Relaxed crystal structures

Ca4Cd3ZnHf8O24 (P-1), relaxed in r2SCAN:
{"group": "P-1", "cell": {"a": 5.52, "b": 5.522, "c": 40.016, "alpha": 87.32, "beta": 87.96, "gamma": 60.18}, "sites": [["Zn", "2i", 0.2364, 0.2996, 0.0182], ["Ca", "2i", 0.2125, 0.2792, 0.111], ["Ca", "2i", 0.8749, 0.9391, 0.1346], ["Ca", "2i", 0.5163, 0.5395, 0.3629], ["Ca", "2i", 0.1796, 0.1997, 0.3856], ["Cd", "2i", 0.8643, 0.9091, 0.2375], ["Cd", "2i", 0.5276, 0.5695, 0.2593], ["Cd", "2i", 0.1684, 0.1698, 0.489], ["Hf", "2i", 0.8795, 0.9738, 0.0548], ["Hf", "2i", 0.5403, 0.6327, 0.0641], ["Hf", "2i", 0.5375, 0.5929, 0.1797], ["Hf", "2i", 0.2025, 0.2555, 0.192], ["Hf", "2i", 0.1893, 0.2233, 0.3049], ["Hf", "2i", 0.8544, 0.8859, 0.3171], ["Hf", "2i", 0.8416, 0.8534, 0.4313], ["Hf", "2i", 0.5067, 0.5159, 0.4435], ["O", "2i", 0.8585, 0.6526, 0.0302], ["O", "2i", 0.2278, 0.9632, 0.0341], ["O", "2i", 0.5486, 0.3198, 0.0345], ["O", "2i", 0.1912, 0.685, 0.0888], ["O", "2i", 0.8335, 0.2748, 0.0888], ["O", "2i", 0.6143, 0.9045, 0.0889], ["O", "2i", 0.8952, 0.538, 0.1568], ["O", "2i", 0.2469, 0.9533, 0.1567], ["O", "2i", 0.4787, 0.3061, 0.1567], ["O", "2i", 0.8458, 0.2979, 0.2144], ["O", "2i", 0.5052, 0.8958, 0.2145], ["O", "2i", 0.2489, 0.5543, 0.2145], ["O", "2i", 0.5459, 0.1805, 0.2824], ["O", "2i", 0.887, 0.5826, 0.2823], ["O", "2i", 0.143, 0.9246, 0.2823], ["O", "2i", 0.4973, 0.9403, 0.3401], ["O", "2i", 0.1453, 0.5258, 0.3401], ["O", "2i", 0.9124, 0.1732, 0.3402], ["O", "2i", 0.1987, 0.799, 0.4083], ["O", "2i", 0.5507, 0.2134, 0.4083], ["O", "2i", 0.7836, 0.566, 0.4083], ["O", "2i", 0.1501, 0.5588, 0.4661], ["O", "2i", 0.8089, 0.1566, 0.4661], ["O", "2i", 0.553, 0.8146, 0.4661]]}

CaCdHf2O6 (R-3), relaxed in HSE06:
{"group": "R-3", "cell": {"a": 5.533, "c": 30.234}, "sites": [["Ca", "6c", 0, 0, 0.6817], ["Cd", "6c", 0, 0, 0.1815], ["Hf", "6c", 0, 0, 0.0761], ["Hf", "6c", 0, 0, 0.5751], ["O", "18f", 0.687, 0.9721, 0.1216], ["O", "18f", 0.6875, 0.9606, 0.6213]]}

Ca4Cd3ZnHf8O24 (Pm), relaxed in r2SCAN:
{"group": "Pm", "cell": {"a": 5.702, "b": 7.965, "c": 11.037, "beta": 89.8}, "sites": [["Ca", "1a", 0.05, 0, 0.3668], ["Ca", "1a", 0.0475, 0, 0.8659], ["Ca", "1a", 0.5592, 0, 0.1336], ["Ca", "1a", 0.5496, 0, 0.6346], ["Cd", "1b", 0.9598, 0.5, 0.3809], ["Cd", "1b", 0.9577, 0.5, 0.874], ["Cd", "1b", 0.4603, 0.5, 0.6241], ["Zn", "1b", 0.6143, 0.5, 0.1379], ["Hf", "2c", 0.0137, 0.2478, 0.1239], ["Hf", "2c", 0.0007, 0.2491, 0.6246], ["Hf", "2c", 0.5015, 0.249, 0.3733], ["Hf", "2c", 0.4959, 0.251, 0.8779], ["O", "1a", 0.4638, 0, 0.4278], ["O", "1a", 0.4616, 0, 0.9287], ["O", "1a", 0.959, 0, 0.0707], ["O", "1a", 0.9593, 0, 0.5719], ["O", "1b", 0.5422, 0.5, 0.3103], ["O", "1b", 0.5494, 0.5, 0.8233], ["O", "1b", -0.0061, 0.5, 0.1774], ["O", "1b", 0.0523, 0.5, 0.6757], ["O", "2c", 0.2893, 0.1858, 0.2267], ["O", "2c", 0.2904, 0.1905, 0.7255], ["O", "2c", 0.7906, 0.1883, 0.272], ["O", "2c", 0.7858, 0.1914, 0.7723], ["O", "2c", 0.6764, 0.3028, 0.0365], ["O", "2c", 0.6868, 0.3072, 0.5291], ["O", "2c", 0.1848, 0.3006, 0.4658], ["O", "2c", 0.1703, 0.2957, 0.9607]]}

Ca4Cd3ZnHf8O24 (Pmc21), relaxed in r2SCAN:
{"group": "Pmc2_1", "cell": {"a": 31.87, "b": 5.514, "c": 5.69}, "sites": [["Zn", "2a", 0, 0.2858, 0.607], ["Ca", "4c", 0.1238, 0.7298, 0.0529], ["Ca", "4c", 0.3747, 0.733, 0.0508], ["Cd", "4c", 0.2493, 0.7513, 0.9594], ["Cd", "2b", 0.5, 0.7514, 0.959], ["Hf", "4c", 0.0623, 0.245, 0.0114], ["Hf", "4c", 0.1866, 0.2481, 0.0009], ["Hf", "4c", 0.3122, 0.2484, 0.0001], ["Hf", "4c", 0.4372, 0.2485, 0.0001], ["O", "2a", 0, 0.6176, 0.491], ["O", "4c", 0.0486, 0.0784, 0.6727], ["O", "4c", 0.0778, 0.4574, 0.2847], ["O", "4c", 0.124, 0.8586, 0.4612], ["O", "4c", 0.1718, 0.4522, 0.2915], ["O", "4c", 0.1996, 0.0695, 0.6811], ["O", "4c", 0.2494, 0.6479, 0.5522], ["O", "4c", 0.2994, 0.0701, 0.6795], ["O", "4c", 0.3271, 0.4521, 0.2908], ["O", "4c", 0.3747, 0.856, 0.4614], ["O", "4c", 0.4223, 0.4521, 0.2908], ["O", "4c", 0.45, 0.07, 0.6796], ["O", "2b", 0.5, 0.6478, 0.5522]]}
